Relaxed structures: P42/mbc PdSe(110) on Fm-3m TmN(100)

1 cell of PdSe(110) on 10 of TmN(100), with [001] along [011]; the film is strained by +2.5% and −3.9% in the plane and +0.8% along its normal. The learned potential PET-MAD placed the film on the substrate, for up to three pairs of terminations. DFT then relaxed up to 6 Å on each side of the interface, with the rest of the substrate held and the rest of the film rigid, and the same atoms of each slab alone.

The interface (100 N, 72 Pd, 72 Se and 100 Tm atoms), relaxed in r2SCAN+rVV10:
344
Lattice="6.755 0 0 0 16.8874 0 0 0 64" pbc="T T F"
Tm 1.689 1.687 6.685
Tm 5.066 1.687 6.685
N 3.374 3.375 6.737
N 6.752 3.375 6.737
Tm 1.689 5.064 6.685
Tm 5.066 5.064 6.685
N 3.374 6.753 6.737
N 6.752 6.753 6.737
Tm 1.689 8.442 6.685
Tm 5.066 8.442 6.685
N 3.374 10.13 6.737
N 6.752 10.13 6.737
Tm 1.689 11.819 6.685
Tm 5.066 11.819 6.685
N 3.374 13.508 6.737
N 6.752 13.508 6.737
Tm 1.689 15.197 6.685
Tm 5.066 15.197 6.685
N 3.374 16.885 6.737
N 6.752 16.885 6.737
Tm 0.001 -0.001 9.106
Tm 3.379 -0.001 9.106
N 1.686 1.689 9.087
N 5.063 1.689 9.087
Tm 0.001 3.377 9.106
Tm 3.379 3.377 9.106
N 1.686 5.067 9.087
N 5.063 5.067 9.087
Tm 0.001 6.754 9.106
Tm 3.379 6.754 9.106
N 1.686 8.444 9.087
N 5.063 8.444 9.087
Tm 0.001 10.132 9.106
Tm 3.379 10.132 9.106
N 1.686 11.822 9.087
N 5.063 11.822 9.087
Tm 0.001 13.509 9.106
Tm 3.379 13.509 9.106
N 1.686 15.199 9.087
N 5.063 15.199 9.087
N 0 0 11.597
N 3.377 0 11.597
Tm 1.689 1.689 11.597
Tm 5.066 1.689 11.597
N 0 3.377 11.597
N 3.377 3.377 11.597
Tm 1.689 5.066 11.597
Tm 5.066 5.066 11.597
N 0 6.755 11.597
N 3.377 6.755 11.597
Tm 1.689 8.444 11.597
Tm 5.066 8.444 11.597
N 0 10.132 11.597
N 3.377 10.132 11.597
Tm 1.689 11.821 11.597
Tm 5.066 11.821 11.597
N 0 13.51 11.597
N 3.377 13.51 11.597
Tm 1.689 15.199 11.597
Tm 5.066 15.199 11.597
Tm 0 0 13.986
Tm 3.377 0 13.986
N 1.689 1.689 13.986
N 5.066 1.689 13.986
Tm 0 3.377 13.986
Tm 3.377 3.377 13.986
N 1.689 5.066 13.986
N 5.066 5.066 13.986
Tm 0 6.755 13.986
Tm 3.377 6.755 13.986
N 1.689 8.444 13.986
N 5.066 8.444 13.986
Tm 0 10.132 13.986
Tm 3.377 10.132 13.986
N 1.689 11.821 13.986
N 5.066 11.821 13.986
Tm 0 13.51 13.986
Tm 3.377 13.51 13.986
N 1.689 15.199 13.986
N 5.066 15.199 13.986
N 0 0 16.374
N 3.377 0 16.374
Tm 1.689 1.689 16.374
Tm 5.066 1.689 16.374
N 0 3.377 16.374
N 3.377 3.377 16.374
Tm 1.689 5.066 16.374
Tm 5.066 5.066 16.374
N 0 6.755 16.374
N 3.377 6.755 16.374
Tm 1.689 8.444 16.374
Tm 5.066 8.444 16.374
N 0 10.132 16.374
N 3.377 10.132 16.374
Tm 1.689 11.821 16.374
Tm 5.066 11.821 16.374
N 0 13.51 16.374
N 3.377 13.51 16.374
Tm 1.689 15.199 16.374
Tm 5.066 15.199 16.374
Tm 0 0 18.762
Tm 3.377 0 18.762
N 1.689 1.689 18.762
N 5.066 1.689 18.762
Tm 0 3.377 18.762
Tm 3.377 3.377 18.762
N 1.689 5.066 18.762
N 5.066 5.066 18.762
Tm 0 6.755 18.762
Tm 3.377 6.755 18.762
N 1.689 8.444 18.762
N 5.066 8.444 18.762
Tm 0 10.132 18.762
Tm 3.377 10.132 18.762
N 1.689 11.821 18.762
N 5.066 11.821 18.762
Tm 0 13.51 18.762
Tm 3.377 13.51 18.762
N 1.689 15.199 18.762
N 5.066 15.199 18.762
N 0 0 21.15
N 3.377 0 21.15
Tm 1.689 1.689 21.15
Tm 5.066 1.689 21.15
N 0 3.377 21.15
N 3.377 3.377 21.15
Tm 1.689 5.066 21.15
Tm 5.066 5.066 21.15
N 0 6.755 21.15
N 3.377 6.755 21.15
Tm 1.689 8.444 21.15
Tm 5.066 8.444 21.15
N 0 10.132 21.15
N 3.377 10.132 21.15
Tm 1.689 11.821 21.15
Tm 5.066 11.821 21.15
N 0 13.51 21.15
N 3.377 13.51 21.15
Tm 1.689 15.199 21.15
Tm 5.066 15.199 21.15
Tm 0 0 23.539
Tm 3.377 0 23.539
N 1.689 1.689 23.539
N 5.066 1.689 23.539
Tm 0 3.377 23.539
Tm 3.377 3.377 23.539
N 1.689 5.066 23.539
N 5.066 5.066 23.539
Tm 0 6.755 23.539
Tm 3.377 6.755 23.539
N 1.689 8.444 23.539
N 5.066 8.444 23.539
Tm 0 10.132 23.539
Tm 3.377 10.132 23.539
N 1.689 11.821 23.539
N 5.066 11.821 23.539
Tm 0 13.51 23.539
Tm 3.377 13.51 23.539
N 1.689 15.199 23.539
N 5.066 15.199 23.539
N 0 0.001 25.929
N 3.377 0.001 25.929
Tm 1.689 1.667 25.941
Tm 5.066 1.668 25.939
N 0 3.379 25.948
N 3.377 3.379 25.948
Tm 1.689 5.066 25.93
Tm 5.066 5.066 25.931
N 0 6.754 25.948
N 3.377 6.754 25.948
Tm 1.689 8.465 25.939
Tm 5.066 8.466 25.941
N 0 10.132 25.929
N 3.377 10.132 25.929
Tm 1.689 11.831 25.932
Tm 5.066 11.829 25.937
N 0 13.51 25.914
N 3.377 13.51 25.914
Tm 1.689 15.19 25.937
Tm 5.066 15.188 25.932
N 1.688 1.694 28.226
N 5.066 1.694 28.222
N 1.688 5.067 28.222
N 5.066 5.067 28.222
N 1.688 8.439 28.222
N 5.065 8.439 28.226
N 1.687 11.839 28.152
N 5.065 11.822 28.175
N 1.687 15.199 28.175
N 5.065 15.182 28.152
Tm 3.381 0.003 28.346
Tm 6.752 0.003 28.345
Tm 0 3.375 28.266
Tm 3.377 3.375 28.267
Tm 0 6.758 28.266
Tm 3.377 6.758 28.266
Tm 0.003 10.129 28.346
Tm 3.374 10.129 28.345
Tm 3.377 13.509 28.379
Tm 6.754 13.51 28.379
Se 0.092 11.683 30.843
Se 3.268 11.682 30.843
Se 3.47 15.336 30.843
Se 6.646 15.336 30.843
Pd 5.058 10.832 32.171
Pd 1.68 16.184 32.172
Pd 1.68 12.706 32.433
Pd 5.058 14.313 32.433
Se 0.058 0.169 33.854
Se 3.3 0.169 33.856
Se 3.437 9.958 33.853
Se 6.676 9.958 33.855
Se 3.369 13.508 34.048
Se 6.746 13.508 34.048
Pd 5.056 1.91 34.1
Pd 1.678 8.218 34.098
Pd 1.678 1.798 34.585
Pd 5.056 8.328 34.584
Pd 5.056 5.027 35.102
Pd 1.679 5.099 35.108
Se 3.374 3.316 35.576
Se 6.738 3.316 35.575
Se 3.361 6.811 35.576
Se 6.75 6.81 35.577
Pd 0.003 11.608 35.672
Pd 3.357 11.607 35.67
Pd 3.381 15.406 35.673
Pd 6.734 15.408 35.672
Pd 5.056 1.981 36.834
Pd 1.678 8.146 36.831
Se 3.367 13.505 37.265
Se 6.745 13.509 37.264
Se 3.523 0.266 37.439
Se 6.59 0.267 37.438
Se 0.146 9.86 37.438
Se 3.211 9.861 37.435
Pd 3.373 5.066 37.558
Pd 6.739 5.065 37.559
Pd 1.678 1.569 38.377
Pd 5.056 8.56 38.38
Pd 5.058 12.727 38.802
Pd 1.678 14.289 38.799
Pd 1.679 10.77 39.121
Pd 5.058 16.248 39.126
Se 0.14 3.275 39.258
Se 3.217 3.274 39.257
Se 3.519 6.854 39.263
Se 6.595 6.856 39.262
Se 3.516 11.72 40.429
Se 6.596 11.716 40.43
Se 0.141 15.295 40.428
Se 3.217 15.3 40.425
Pd 5.057 2.33 40.566
Pd 1.678 7.803 40.564
Pd 1.677 4.282 40.885
Pd 5.059 5.848 40.891
Pd 1.677 0.113 41.307
Pd 5.056 10.018 41.315
Pd 3.363 13.511 42.129
Pd 6.748 13.506 42.131
Se 3.521 1.418 42.247
Se 6.588 1.418 42.25
Se 0.146 8.71 42.252
Se 3.214 8.71 42.251
Se 3.367 5.067 42.421
Se 6.744 5.06 42.425
Pd 1.68 10.354 43.256
Pd 5.055 16.662 43.256
Pd 3.367 3.158 43.99
Pd 6.743 3.158 43.995
Pd 3.369 6.969 43.993
Pd 6.744 6.97 43.993
Se 3.367 11.905 43.99
Se 6.745 11.903 43.995
Se 3.368 15.114 43.992
Se 6.743 15.113 43.995
Pd 5.056 10.358 44.734
Pd 1.679 16.659 44.728
Se 3.367 5.061 45.563
Se 6.745 5.065 45.563
Se 0.146 1.416 45.736
Se 3.211 1.417 45.733
Se 3.523 8.71 45.737
Se 6.59 8.71 45.737
Pd 3.373 13.509 45.857
Pd 6.739 13.509 45.858
Pd 5.056 0.116 46.679
Pd 1.678 10.013 46.675
Pd 5.058 4.283 47.101
Pd 1.678 5.845 47.097
Pd 1.679 2.326 47.419
Pd 5.058 7.804 47.425
Se 0.14 11.718 47.556
Se 3.217 11.718 47.556
Se 3.519 15.297 47.561
Se 6.595 15.3 47.561
Se 3.516 3.276 48.727
Se 6.596 3.273 48.728
Se 0.141 6.851 48.726
Se 3.217 6.856 48.724
Pd 5.057 10.773 48.864
Pd 1.678 16.247 48.863
Pd 1.677 12.725 49.184
Pd 5.059 14.292 49.189
Pd 5.056 1.575 49.614
Pd 1.677 8.557 49.606
Pd 3.363 5.068 50.427
Pd 6.748 5.063 50.429
Se 3.214 0.267 50.549
Se 3.521 9.862 50.546
Se 6.588 9.861 50.548
Se 0.146 0.267 50.55
Se 3.367 13.511 50.72
Se 6.744 13.504 50.723
Pd 1.679 2.033 51.23
Pd 5.054 8.233 51.376
Se 0.026 6.809 52.206
Se 3.324 6.813 52.211
Pd 0.02 11.568 52.29
Pd 3.319 11.572 52.285
Pd 3.374 15.426 52.283
Pd 6.729 15.425 52.283
Se 0.006 3.391 52.519
Se 3.34 3.398 52.52
Pd 5.047 1.808 53.242
Pd 1.67 8.291 53.204
Se 3.342 13.499 53.77
Se 6.737 13.498 53.771
Pd 1.67 1.872 53.883
Pd 3.698 5.347 53.974
Pd 6.364 5.344 53.965
Pd 5.032 7.967 54.084
Se 3.486 0.157 54.173
Se 6.608 0.155 54.171
Se 0.093 9.895 54.177
Se 3.23 9.91 54.174
Pd 5.039 12.778 55.325
Pd 1.66 14.196 55.354
Pd 1.658 11.248 55.712
Pd 5.041 15.693 55.756
Se 3.429 12.236 57.096
Se 6.641 12.232 57.102
Se 0.05 14.688 57.133
Se 3.272 14.69 57.134

The strained slab of P42/mbc PdSe(110) alone (72 Pd and 72 Se atoms), relaxed in r2SCAN+rVV10:
144
Lattice="6.755 0 0 0 16.8874 0 0 0 40.32" pbc="T T F"
Se 0.091 12.285 7.013
Se 3.263 12.285 7.013
Se 3.467 14.731 7.011
Se 6.642 14.731 7.011
Pd 5.054 11.325 8.388
Pd 1.677 15.693 8.386
Pd 1.677 12.803 8.815
Pd 5.055 14.216 8.813
Se 0.109 0.092 9.961
Se 3.245 0.091 9.962
Se 3.487 10.039 9.961
Se 6.621 10.039 9.963
Pd 5.054 1.825 10.242
Pd 1.676 8.309 10.241
Se 3.367 13.51 10.398
Se 6.743 13.51 10.398
Pd 1.678 1.769 10.698
Pd 5.054 8.361 10.701
Pd 5.054 5.004 11.288
Pd 1.674 5.125 11.296
Se 3.361 3.299 11.739
Se 6.746 3.297 11.735
Se 3.369 6.832 11.739
Se 6.736 6.832 11.745
Pd 3.406 11.595 11.895
Pd 6.702 11.595 11.897
Pd 0.028 15.426 11.896
Pd 3.326 15.424 11.897
Pd 5.054 1.956 12.959
Pd 1.677 8.177 12.957
Se 3.365 13.508 13.475
Se 6.743 13.512 13.475
Se 3.521 0.269 13.649
Se 6.588 0.27 13.649
Se 0.144 9.863 13.648
Se 3.208 9.864 13.645
Pd 3.371 5.069 13.769
Pd 6.737 5.068 13.77
Pd 1.676 1.573 14.587
Pd 5.053 8.563 14.591
Pd 5.056 12.73 15.013
Pd 1.676 14.292 15.009
Pd 1.677 10.773 15.331
Pd 5.056 16.251 15.336
Se 0.138 3.278 15.468
Se 3.214 3.277 15.468
Se 3.517 6.857 15.473
Se 6.593 6.859 15.473
Se 3.514 11.723 16.639
Se 6.594 11.719 16.64
Se 0.139 15.298 16.638
Se 3.215 15.303 16.635
Pd 5.055 2.333 16.776
Pd 1.676 7.806 16.775
Pd 1.675 4.285 17.096
Pd 5.057 5.851 17.101
Pd 1.675 0.116 17.518
Pd 5.054 10.021 17.526
Pd 3.361 13.514 18.339
Pd 6.746 13.509 18.341
Se 3.519 1.421 18.457
Se 6.586 1.421 18.46
Se 0.144 8.713 18.462
Se 3.212 8.713 18.461
Se 3.365 5.07 18.631
Se 6.742 5.063 18.635
Pd 1.678 10.357 19.466
Pd 5.053 16.665 19.466
Pd 3.365 3.161 20.2
Pd 6.741 3.161 20.206
Pd 3.366 6.972 20.203
Pd 6.742 6.973 20.204
Se 3.365 11.908 20.201
Se 6.743 11.906 20.206
Se 3.366 15.117 20.202
Se 6.741 15.116 20.205
Pd 5.053 10.361 20.944
Pd 1.677 16.662 20.938
Se 3.365 5.064 21.774
Se 6.743 5.068 21.773
Se 0.144 1.419 21.946
Se 3.208 1.42 21.944
Se 3.521 8.713 21.948
Se 6.588 8.713 21.947
Pd 3.371 13.512 22.067
Pd 6.737 13.512 22.068
Pd 5.053 0.119 22.889
Pd 1.676 10.016 22.885
Pd 5.056 4.286 23.311
Pd 1.676 5.848 23.308
Pd 1.677 2.329 23.63
Pd 5.056 7.807 23.635
Se 0.138 11.721 23.767
Se 3.214 11.721 23.766
Se 3.517 15.3 23.772
Se 6.593 15.303 23.771
Se 3.514 3.279 24.937
Se 6.594 3.276 24.939
Se 0.139 6.854 24.937
Se 3.215 6.859 24.934
Pd 5.055 10.776 25.074
Pd 1.676 16.25 25.073
Pd 1.675 12.728 25.394
Pd 5.057 14.295 25.4
Pd 5.054 1.577 25.824
Pd 1.675 8.56 25.816
Pd 3.361 5.071 26.637
Pd 6.746 5.066 26.64
Se 0.144 0.27 26.76
Se 3.212 0.27 26.759
Se 3.519 9.865 26.756
Se 6.586 9.864 26.759
Se 3.365 13.514 26.93
Se 6.742 13.507 26.934
Pd 1.677 2.036 27.441
Pd 5.052 8.236 27.586
Se 0.024 6.812 28.417
Se 3.322 6.816 28.421
Pd 0.018 11.571 28.5
Pd 3.317 11.575 28.495
Pd 3.372 15.429 28.494
Pd 6.726 15.428 28.493
Se 0.004 3.394 28.73
Se 3.338 3.401 28.73
Pd 1.667 8.294 29.414
Pd 5.045 1.811 29.452
Se 3.34 13.502 29.981
Se 6.734 13.501 29.982
Pd 1.668 1.875 30.093
Pd 3.696 5.35 30.185
Pd 6.362 5.347 30.175
Pd 5.03 7.97 30.294
Se 3.484 0.16 30.383
Se 6.606 0.159 30.381
Se 0.091 9.898 30.387
Se 3.228 9.913 30.385
Pd 5.037 12.781 31.535
Pd 1.658 14.199 31.565
Pd 1.656 11.251 31.922
Pd 5.039 15.696 31.966
Se 3.427 12.239 33.306
Se 6.639 12.235 33.312
Se 0.048 14.691 33.343
Se 3.27 14.693 33.344
